Relaxed structures from a DFT study of Zr(NEtMe)4 adsorbed on α-cristobalite SiO2(101) with 4.9 Si-CH3 per nm²

They can include metastable forms and reference structures, such as a clean host or a free molecule. Learned potentials proposed many of the starting structures, and made any amorphous part.

A slab (C20H64N4O56Si32Zr), relaxed in r2SCAN+rVV10 with the first 40 atoms held:
177
Lattice="12.8567 0 0 -2.0524 12.6918 0 0 0 33" pbc="T T F"
H 7.08 2.814 5
H 3.353 5.987 5
H -0.375 9.16 5
H 8.755 12.333 5
H 1.73 0.184 5.474
H 10.859 3.357 5.474
H 7.132 6.53 5.474
H 3.405 9.703 5.474
O 5.86 1.102 6.332
O 2.133 4.275 6.332
O 11.262 7.448 6.332
O 7.535 10.621 6.332
Si 6.589 2.542 6.355
Si 2.862 5.715 6.355
Si -0.866 8.888 6.355
Si 8.264 12.061 6.355
Si 2.254 0.294 6.843
O 9.267 0.518 6.773
Si 11.383 3.467 6.843
O 5.539 3.691 6.773
Si 7.656 6.64 6.843
O 1.812 6.864 6.773
Si 3.929 9.813 6.843
O 10.941 10.037 6.773
O 0 2.816 6.898
O 9.129 5.989 6.898
O 5.402 9.162 6.898
O 1.675 12.335 6.898
Si 5.232 0.017 7.345
O 2.383 1.84 7.29
Si 1.505 3.19 7.345
O 11.512 5.013 7.29
Si 10.634 6.363 7.345
O 7.785 8.186 7.29
Si 6.907 9.536 7.345
O 4.058 11.358 7.29
O 7.806 2.577 7.414
O 4.078 5.75 7.414
O 0.351 8.923 7.414
O 9.48 12.096 7.414
Si 9.103 1.719 7.839
Si 5.377 4.893 7.846
Si 1.648 8.066 7.842
Si 10.777 11.239 7.84
O 10.408 2.671 7.866
O 6.681 5.847 7.864
O 2.953 9.018 7.866
O -0.774 12.19 7.866
O 5.277 0.632 8.842
O 1.551 3.799 8.842
O 10.685 7.003 8.833
O 6.94 10.147 8.844
O 8.882 1.112 9.315
O 5.184 4.306 9.336
O 1.435 7.464 9.321
O 10.551 10.639 9.317
Si 4.746 0.355 10.34
Si 1.015 3.52 10.336
O 9.4 5.259 10.269
Si 10.141 6.693 10.319
Si 6.415 9.871 10.346
O 0.273 2.088 10.366
O 5.664 8.443 10.376
O 1.954 11.613 10.362
O 11.004 0.576 10.8
Si 9.543 1.262 10.778
O 3.702 1.511 10.764
Si 5.816 4.448 10.816
O -0.027 4.68 10.75
O 3.542 6.929 10.831
Si 2.077 7.607 10.794
O 9.095 7.833 10.782
O -0.176 10.104 10.782
Si -1.643 10.775 10.781
O 5.387 11.035 10.786
O 7.286 3.781 10.871
O 9.707 2.816 11.199
O 2.229 9.157 11.236
O -1.496 12.322 11.235
Si 12.487 0.963 11.343
Si 8.804 4.162 11.309
O 5.949 5.995 11.275
Si 1.304 10.49 11.334
O 5.959 0.395 11.414
O 2.228 3.565 11.409
O 11.342 6.705 11.408
Si 5.024 7.331 11.37
O 7.64 9.902 11.406
O 8.577 0.523 11.837
O 4.843 3.671 11.845
Si -0.19 5.87 11.844
O 1.102 6.852 11.835
O 10.261 10.002 11.829
Si 3.537 2.708 11.852
Si 8.949 9.048 11.853
Si 5.224 12.244 11.861
C 8.856 4.832 13.02
C 12.375 1.534 13.095
H 8.139 5.649 13.1
C 4.914 7.952 13.102
C 1.175 11.058 13.082
H 11.518 2.201 13.206
H 4.151 8.732 13.152
H 0.434 11.856 13.155
H 9.836 5.235 13.271
H 0.405 2.077 13.426
H 5.852 8.385 13.454
H 2.117 11.433 13.484
H 2.453 1.402 13.633
C 3.322 2.056 13.561
C -0.338 5.202 13.553
C 8.767 8.452 13.588
C 5.057 11.633 13.59
H 11.712 4.477 13.653
H 7.919 7.779 13.713
H 0.841 10.229 13.71
H 4.232 10.931 13.709
H 12.226 0.682 13.762
H 8.592 4.074 13.759
H 0.593 4.696 13.815
H 4.622 7.161 13.798
H 4.198 1.48 13.863
H 9.669 7.92 13.899
H 5.975 11.122 13.89
H 6.379 5.217 14.081
H 6.147 2.796 14.169
H 3.195 2.872 14.276
H -0.497 6.002 14.279
H 8.63 9.301 14.262
H 4.897 12.467 14.278
H 4.769 4.825 14.627
H 2.073 8.127 14.576
H 2.435 5.612 14.699
C 5.821 4.792 14.926
C 6.235 3.335 15.115
H 7.27 3.25 15.45
H 8.015 6.171 15.723
C 2.125 8.146 15.679
C 2.442 5.766 15.791
H 6.604 8.625 15.845
H 3.628 9.7 15.777
H 1.96 10.297 15.803
H 5.601 2.846 15.859
H 1.087 7.995 16.027
N 5.995 5.619 16.105
C 2.621 9.501 16.149
H 3.057 4.962 16.227
H 1.416 5.608 16.157
N 2.959 7.068 16.155
H 6.125 10.234 16.402
C 7.376 5.775 16.528
C 6.474 9.245 16.739
H 7.828 4.839 16.883
Zr 4.712 6.79 17.201
H 7.471 9.381 17.18
H 2.661 9.54 17.24
H 7.438 6.486 17.364
N 5.524 8.629 17.641
H 4.931 10.449 18.493
H 5.556 4.166 18.736
C 5.216 9.431 18.808
N 4.254 5.787 18.949
H 2.687 7.129 19.213
H 4.332 9.006 19.298
C 4.803 4.539 19.433
H 7.236 9.983 19.407
H 4.024 3.765 19.53
C 3.136 6.273 19.739
H 2.344 5.505 19.79
C 6.347 9.514 19.83
H 6.618 8.513 20.172
H 5.285 4.636 20.416
H 6.043 10.105 20.697
H 4.299 7.45 21.138
C 3.503 6.702 21.158
H 2.637 7.13 21.668
H 3.851 5.856 21.751

A slab (C20H64N4O56Si32Zr), relaxed in r2SCAN+rVV10 with the first 40 atoms held:
177
Lattice="12.8567 0 0 -2.0524 12.6918 0 0 0 33" pbc="T T F"
H 7.08 2.814 5
H 3.353 5.987 5
H -0.375 9.16 5
H 8.755 12.333 5
H 1.73 0.184 5.474
H 10.859 3.357 5.474
H 7.132 6.53 5.474
H 3.405 9.703 5.474
O 5.86 1.102 6.332
O 2.133 4.275 6.332
O 11.262 7.448 6.332
O 7.535 10.621 6.332
Si 6.589 2.542 6.355
Si 2.862 5.715 6.355
Si -0.866 8.888 6.355
Si 8.264 12.061 6.355
Si 2.254 0.294 6.843
O 9.267 0.518 6.773
Si 11.383 3.467 6.843
O 5.539 3.691 6.773
Si 7.656 6.64 6.843
O 1.812 6.864 6.773
Si 3.929 9.813 6.843
O 10.941 10.037 6.773
O 0 2.816 6.898
O 9.129 5.989 6.898
O 5.402 9.162 6.898
O 1.675 12.335 6.898
Si 5.232 0.017 7.345
O 2.383 1.84 7.29
Si 1.505 3.19 7.345
O 11.512 5.013 7.29
Si 10.634 6.363 7.345
O 7.785 8.186 7.29
Si 6.907 9.536 7.345
O 4.058 11.358 7.29
O 7.806 2.577 7.414
O 4.078 5.75 7.414
O 0.351 8.923 7.414
O 9.48 12.096 7.414
Si 9.103 1.719 7.841
Si 5.376 4.893 7.842
Si 1.648 8.065 7.842
Si 10.778 11.239 7.839
O 10.408 2.672 7.866
O 6.681 5.845 7.865
O 2.953 9.018 7.865
O -0.774 12.192 7.865
O 5.272 0.629 8.844
O 1.556 3.804 8.842
O 10.674 6.978 8.841
O 6.955 10.164 8.838
O 8.889 1.121 9.322
O 5.167 4.293 9.323
O 1.432 7.47 9.325
O 10.567 10.634 9.316
Si 4.749 0.353 10.345
Si 1.023 3.529 10.339
Si 10.151 6.699 10.341
O 5.681 8.432 10.312
Si 6.422 9.866 10.331
O 0.267 2.104 10.361
O 9.412 5.265 10.37
O 1.946 11.617 10.37
O 11.012 0.583 10.807
Si 9.546 1.259 10.789
O 3.716 1.514 10.784
O 7.285 3.762 10.82
Si 5.82 4.44 10.791
O -0.01 4.696 10.758
O 3.555 6.933 10.804
Si 2.091 7.612 10.791
O 9.112 7.855 10.777
O -0.172 10.101 10.814
Si -1.634 10.785 10.782
O 5.378 11.012 10.783
O 9.694 2.807 11.239
O 5.971 5.991 11.229
O 2.242 9.161 11.238
O -1.477 12.337 11.212
Si 12.499 0.971 11.337
Si 5.048 7.326 11.317
Si 1.313 10.491 11.35
O 5.968 0.382 11.411
O 2.233 3.559 11.415
Si 8.774 4.143 11.352
O 11.372 6.745 11.404
O 7.629 9.892 11.412
O 8.586 0.492 11.834
O 4.853 3.688 11.841
Si -0.175 5.89 11.847
O 1.13 6.854 11.846
O 10.25 10.039 11.83
Si 3.552 2.718 11.863
Si 8.956 9.061 11.854
Si 5.228 12.222 11.859
C 4.972 7.96 13.041
C 12.421 1.532 13.093
C 8.685 4.724 13.101
H 4.234 8.763 13.091
C 1.214 11.06 13.103
H 11.569 2.2 13.232
H 7.887 5.463 13.197
H 0.401 11.781 13.211
H 0.461 2.072 13.397
H 9.612 5.187 13.443
H 5.926 8.365 13.381
H 2.132 11.536 13.451
C 3.381 2.104 13.591
H 11.722 4.452 13.601
C -0.376 5.232 13.554
C 8.811 8.449 13.584
C 5.056 11.611 13.589
H 2.571 1.383 13.703
H 4.664 7.174 13.736
H 8.004 7.729 13.713
H 4.222 10.92 13.71
H 12.292 0.68 13.764
H 8.449 3.892 13.77
H 1.001 10.212 13.757
H 4.31 1.62 13.903
H 0.566 4.8 13.897
H 9.745 7.962 13.877
H 5.968 11.091 13.89
H 3.196 2.938 14.272
H -0.655 6.024 14.252
H 8.641 9.283 14.267
H 4.906 12.449 14.274
H 2.402 8.128 14.392
H 5.646 4.322 14.728
H 6.581 6.542 14.905
H 2.203 6.47 14.958
C 1.994 7.521 15.214
H 0.9 7.627 15.192
H 1.079 3.073 15.448
C 5.539 4.359 15.824
H 5.207 8.436 15.8
C 6.345 6.6 15.98
H 3.062 9.841 15.985
H 12.289 3.16 16.088
H 4.736 3.671 16.098
H 6.929 8.671 16.128
H 0.552 9.758 16.082
H 6.476 3.974 16.255
N 5.251 5.702 16.29
C 0.489 3.159 16.362
C 6.063 8.046 16.354
H 0.514 5.305 16.535
H 7.261 6.259 16.496
N 2.58 7.864 16.495
C 2.556 9.279 16.792
H 0.675 2.271 16.968
C 1.156 9.86 16.985
C 0.851 4.438 17.113
H 1.212 10.924 17.224
Zr 3.526 6.227 17.315
N 2.267 4.593 17.377
H 5.852 8.152 17.422
H 2.902 2.574 17.662
H 3.144 9.446 17.701
H 0.634 9.35 17.797
H 0.284 4.457 18.062
C 2.822 3.531 18.197
H 3.838 3.792 18.525
H 6.24 6.368 18.851
H 2.225 3.357 19.107
N 4.196 6.682 19.229
H 1.64 7.672 19.154
H 1.537 5.964 19.603
C 5.574 6.634 19.673
C 1.843 6.953 19.952
H 5.905 7.601 20.083
C 3.311 6.967 20.344
H 5.715 5.886 20.47
H 1.214 7.217 20.804
H 3.563 7.951 20.775
H 3.476 6.236 21.154

A slab (C20H64N4O56Si32Zr), relaxed in r2SCAN+rVV10 with the first 40 atoms held:
177
Lattice="12.8567 0 0 -2.0524 12.6918 0 0 0 33" pbc="T T F"
H 7.08 2.814 5
H 3.353 5.987 5
H -0.375 9.16 5
H 8.755 12.333 5
H 1.73 0.184 5.474
H 10.859 3.357 5.474
H 7.132 6.53 5.474
H 3.405 9.703 5.474
O 5.86 1.102 6.332
O 2.133 4.275 6.332
O 11.262 7.448 6.332
O 7.535 10.621 6.332
Si 6.589 2.542 6.355
Si 2.862 5.715 6.355
Si -0.866 8.888 6.355
Si 8.264 12.061 6.355
Si 2.254 0.294 6.843
O 9.267 0.518 6.773
Si 11.383 3.467 6.843
O 5.539 3.691 6.773
Si 7.656 6.64 6.843
O 1.812 6.864 6.773
Si 3.929 9.813 6.843
O 10.941 10.037 6.773
O 0 2.816 6.898
O 9.129 5.989 6.898
O 5.402 9.162 6.898
O 1.675 12.335 6.898
Si 5.232 0.017 7.345
O 2.383 1.84 7.29
Si 1.505 3.19 7.345
O 11.512 5.013 7.29
Si 10.634 6.363 7.345
O 7.785 8.186 7.29
Si 6.907 9.536 7.345
O 4.058 11.358 7.29
O 7.806 2.577 7.414
O 4.078 5.75 7.414
O 0.351 8.923 7.414
O 9.48 12.096 7.414
Si 9.103 1.719 7.84
Si 5.375 4.893 7.844
Si 1.649 8.065 7.842
Si 10.777 11.239 7.839
O 10.408 2.672 7.866
O 6.681 5.845 7.865
O 2.953 9.019 7.865
O -0.774 12.191 7.865
O 5.279 0.629 8.842
O 1.551 3.801 8.843
O 10.681 6.983 8.838
O 6.945 10.155 8.842
O 8.891 1.116 9.319
O 5.163 4.309 9.332
O 1.441 7.462 9.322
O 10.559 10.64 9.318
Si 4.743 0.362 10.339
Si 1.016 3.534 10.341
O 9.392 5.275 10.343
Si 10.141 6.704 10.331
O 5.668 8.44 10.347
Si 6.413 9.872 10.34
O 0.262 2.108 10.37
O 1.933 11.63 10.368
O 11.006 0.588 10.821
Si 9.541 1.266 10.787
O 3.713 1.533 10.753
O 7.272 3.77 10.828
Si 5.808 4.451 10.805
O -0.017 4.702 10.756
O 3.547 6.935 10.841
Si 2.084 7.615 10.794
O 9.104 7.866 10.754
O -0.18 10.104 10.806
Si -1.642 10.788 10.784
O 5.377 11.028 10.784
O 9.691 2.82 11.218
O 2.238 9.169 11.22
O -1.485 12.338 11.221
Si 12.495 0.975 11.349
Si 8.769 4.153 11.335
O 5.958 5.998 11.263
Si 1.306 10.495 11.341
O 5.954 0.39 11.414
O 2.226 3.566 11.418
O 11.349 6.737 11.409
Si 5.037 7.336 11.357
O 7.627 9.902 11.414
O 8.573 0.515 11.835
Si -0.189 5.893 11.848
O 1.107 6.87 11.841
Si 8.95 9.06 11.845
O 10.246 10.036 11.832
Si 3.544 2.717 11.854
O 4.841 3.692 11.851
Si 5.219 12.237 11.86
C 12.414 1.534 13.105
C 8.702 4.739 13.082
C 4.955 7.982 13.081
H 4.224 8.793 13.117
C 1.205 11.037 13.1
H 11.583 2.232 13.231
H 7.861 5.425 13.199
H 0.372 11.731 13.229
H 0.468 2.037 13.432
H 9.606 5.264 13.392
H 5.908 8.384 13.431
H 2.111 11.53 13.454
H 2.593 1.271 13.606
C 3.363 2.041 13.556
H 11.677 4.501 13.623
C -0.38 5.237 13.556
C 8.798 8.42 13.563
C 5.057 11.632 13.592
H 8.004 7.68 13.666
H 1.02 10.168 13.735
H 4.219 10.948 13.731
H 12.238 0.681 13.765
H 8.544 3.898 13.761
H 4.622 7.219 13.789
H 4.306 1.591 13.876
H 0.548 4.757 13.872
H 9.737 7.948 13.864
H 5.969 11.103 13.88
H 3.17 5.403 14.169
H 3.106 2.826 14.269
H -0.595 6.043 14.261
H 8.596 9.238 14.258
H 4.929 12.473 14.277
H 2.15 7.614 14.391
H 6.173 6.066 15.136
C 3.137 5.324 15.27
H 6.609 4.401 15.473
H 2.204 4.796 15.526
C 2.139 7.492 15.488
H 3.97 4.685 15.581
H 1.168 7.02 15.722
C 6.715 5.428 15.85
H 7.78 5.701 15.78
H 6.893 8.226 15.816
N 3.211 6.618 15.916
H 3.12 9.385 15.865
H 1.351 9.466 15.9
H 6.695 9.966 15.895
C 2.213 8.851 16.159
C 6.761 9.058 16.518
H 8.905 9.271 16.804
H 6.751 2.871 17.178
N 6.197 5.603 17.19
N 5.517 8.869 17.242
H 4.855 10.878 17.188
Zr 4.674 6.979 17.343
H 2.221 8.748 17.25
C 8.002 9.135 17.405
C 5.056 10.067 17.907
H 8.107 8.21 17.977
C 6.505 3.318 18.143
H 7.969 4.903 18.062
H 7.942 9.967 18.108
C 6.879 4.798 18.184
H 5.433 3.196 18.31
H 4.126 9.868 18.447
H 1.724 6.628 18.616
H 5.777 10.455 18.64
H 7.04 2.759 18.913
H 6.641 5.195 19.176
N 3.723 6.879 19.154
C 2.332 6.73 19.517
H 5.612 7.368 19.877
H 2.149 5.843 20.137
H 1.966 7.603 20.08
C 4.606 7.153 20.275
H 4.988 5.086 20.802
H 4.291 8.076 20.791
C 4.709 6.02 21.293
H 3.758 5.86 21.803
H 5.458 6.251 22.053

A slab (C20H64N4O56Si32Zr), relaxed in r2SCAN+rVV10 with the first 40 atoms held:
177
Lattice="12.8567 0 0 -2.0524 12.6918 0 0 0 33" pbc="T T F"
H 7.08 2.814 5
H 3.353 5.987 5
H -0.375 9.16 5
H 8.755 12.333 5
H 1.73 0.184 5.474
H 10.859 3.357 5.474
H 7.132 6.53 5.474
H 3.405 9.703 5.474
O 5.86 1.102 6.332
O 2.133 4.275 6.332
O 11.262 7.448 6.332
O 7.535 10.621 6.332
Si 6.589 2.542 6.355
Si 2.862 5.715 6.355
Si -0.866 8.888 6.355
Si 8.264 12.061 6.355
Si 2.254 0.294 6.843
O 9.267 0.518 6.773
Si 11.383 3.467 6.843
O 5.539 3.691 6.773
Si 7.656 6.64 6.843
O 1.812 6.864 6.773
Si 3.929 9.813 6.843
O 10.941 10.037 6.773
O 0 2.816 6.898
O 9.129 5.989 6.898
O 5.402 9.162 6.898
O 1.675 12.335 6.898
Si 5.232 0.017 7.345
O 2.383 1.84 7.29
Si 1.505 3.19 7.345
O 11.512 5.013 7.29
Si 10.634 6.363 7.345
O 7.785 8.186 7.29
Si 6.907 9.536 7.345
O 4.058 11.358 7.29
O 7.806 2.577 7.414
O 4.078 5.75 7.414
O 0.351 8.923 7.414
O 9.48 12.096 7.414
Si 9.102 1.72 7.84
Si 5.375 4.892 7.841
Si 1.648 8.066 7.843
Si 10.778 11.238 7.842
O 10.408 2.671 7.866
O 6.68 5.845 7.865
O 2.955 9.017 7.865
O -0.775 12.192 7.865
O 5.272 0.64 8.84
O 1.557 3.801 8.841
O 10.677 6.974 8.844
O 6.952 10.152 8.841
O 8.878 1.12 9.318
O 5.162 4.29 9.32
O 1.433 7.481 9.329
O 10.574 10.63 9.321
Si 4.737 0.344 10.333
Si 1.013 3.526 10.334
Si 10.144 6.697 10.342
O 5.67 8.436 10.347
Si 6.416 9.867 10.335
O 1.945 11.601 10.323
O 0.254 2.103 10.355
O 9.394 5.269 10.363
O -0.018 4.697 10.741
O 10.997 0.578 10.797
Si 9.534 1.26 10.784
O 3.697 1.493 10.786
O 7.275 3.758 10.823
Si 5.81 4.434 10.79
O 3.544 6.939 10.823
Si 2.079 7.618 10.802
O 9.11 7.861 10.768
O -0.177 10.105 10.848
Si -1.641 10.784 10.794
O 5.374 11.022 10.766
O 9.689 2.809 11.229
O 5.956 5.984 11.231
O -1.492 12.338 11.215
Si 12.482 0.971 11.332
Si 8.765 4.143 11.347
Si 5.037 7.321 11.34
O 2.228 9.163 11.265
O 5.949 0.372 11.409
O 2.221 3.549 11.414
O 11.354 6.727 11.419
O 7.625 9.901 11.412
Si 1.317 10.509 11.35
O 8.569 0.503 11.832
O 4.841 3.673 11.832
Si -0.184 5.875 11.847
O 1.113 6.851 11.842
O 10.24 10.036 11.84
Si 5.217 12.223 11.849
Si 3.539 2.705 11.859
Si 8.944 9.059 11.854
C 12.38 1.519 13.088
C 8.688 4.717 13.099
C 4.962 7.903 13.089
C 1.269 11.187 13.064
H 0.417 11.867 13.148
H 11.532 2.193 13.221
H 7.884 5.447 13.21
H 4.112 8.576 13.218
H 2.168 11.759 13.298
H 0.42 2.039 13.43
H 9.614 5.188 13.431
H 5.86 8.437 13.401
C -0.355 5.18 13.543
C 3.365 2.1 13.591
H 11.728 4.414 13.589
C 8.766 8.416 13.569
C 5.056 11.592 13.573
H 12.223 0.653 13.734
H 2.551 1.384 13.7
H 7.922 7.734 13.668
H 4.227 10.894 13.688
H 8.474 3.877 13.763
H 0.59 4.722 13.847
H 4.821 7.051 13.757
H 1.149 10.416 13.828
H 4.288 1.609 13.907
H 9.669 7.872 13.852
H -0.624 8.861 13.89
H 5.975 11.078 13.863
H 1.625 8.227 14.232
H 3.18 2.936 14.27
H -0.598 5.959 14.267
H 8.631 9.234 14.28
H 4.906 12.422 14.267
C -0.804 8.826 14.976
H -1.25 7.842 15.197
H 11.299 9.586 15.198
C 1.474 8.162 15.323
H 1.181 7.113 15.509
H 1.023 0.977 15.68
H 3.544 7.721 15.748
N 0.407 9.053 15.738
H 3.156 9.447 15.789
H 3.046 12.129 15.798
H 1.286 12.242 15.862
C 2.785 8.449 16.036
H 12.234 0.935 16.317
C 2.198 12.322 16.475
C 0.416 1.159 16.568
H 9.746 11.302 16.596
H 4.305 0.68 16.797
H 0.476 2.221 16.816
H 2.672 8.394 17.124
H 10.406 9.899 17.433
Zr 0.437 10.274 17.418
C 10.354 10.994 17.459
N -1.171 11.564 17.456
H 4.215 10.986 17.643
N 2.155 11.381 17.577
C 0.912 0.298 17.725
H 0.596 7.216 17.805
H 1.943 0.581 17.964
C 3.389 11.27 18.321
H 6.028 0.674 18.385
H 9.797 11.268 18.369
H 0.315 0.519 18.626
C 0.477 7.494 18.854
N 0.38 8.932 19.003
H 3.277 10.447 19.035
C 3.782 12.54 19.071
H -0.423 6.985 19.232
H 1.334 7.084 19.413
H 4.69 12.375 19.654
H 5.038 0.154 19.753
H -0.797 11.201 20.102
H 0.965 11.307 20.228
C 0.186 9.291 20.395
C 0.079 10.791 20.61
H -0.719 8.8 20.792
H 1.025 8.897 20.995
H -0.008 11.023 21.673

The free adsorbate (C12H32N4Zr), relaxed in r2SCAN+rVV10:
49
C12H32N4Zr
Zr 0.014 -0.085 -0.257
C 1.502 2.555 2.415
C 0.445 2.524 1.313
N 0.827 1.763 0.138
C 1.83 2.415 -0.676
H 1.736 1.537 2.735
H 2.423 3.026 2.071
H 1.145 3.116 3.281
H 0.189 3.556 1.021
H -0.476 2.091 1.725
H 2.039 1.816 -1.567
H 1.49 3.405 -1.014
H 2.785 2.56 -0.152
C -1.26 -0.172 3.704
C -1.549 -0.686 2.295
N -0.369 -1.056 1.534
C 0.321 -2.211 2.067
H -0.575 0.677 3.672
H -0.807 -0.947 4.324
H -2.183 0.145 4.195
H -2.241 -1.544 2.364
H -2.091 0.091 1.738
H 0.781 -2.022 3.046
H 1.119 -2.521 1.389
H -0.36 -3.069 2.188
C -1.988 2.555 -1.685
C -2.6 1.175 -1.824
N -1.755 0.134 -1.287
C -2.348 -1.182 -1.441
H -1.025 2.607 -2.198
H -1.817 2.805 -0.636
H -2.648 3.31 -2.115
H -3.584 1.157 -1.324
H -2.806 0.972 -2.888
H -1.698 -1.959 -1.011
H -2.5 -1.445 -2.499
H -3.32 -1.265 -0.932
C 1.247 -3.37 -2.608
C 1.177 -1.847 -2.683
N 1.313 -1.184 -1.402
C 2.637 -1.271 -0.819
H 1.098 -3.811 -3.596
H 0.474 -3.754 -1.939
H 2.215 -3.711 -2.237
H 0.215 -1.553 -3.115
H 1.954 -1.484 -3.376
H 3.409 -0.877 -1.497
H 2.926 -2.294 -0.542
H 2.688 -0.671 0.101
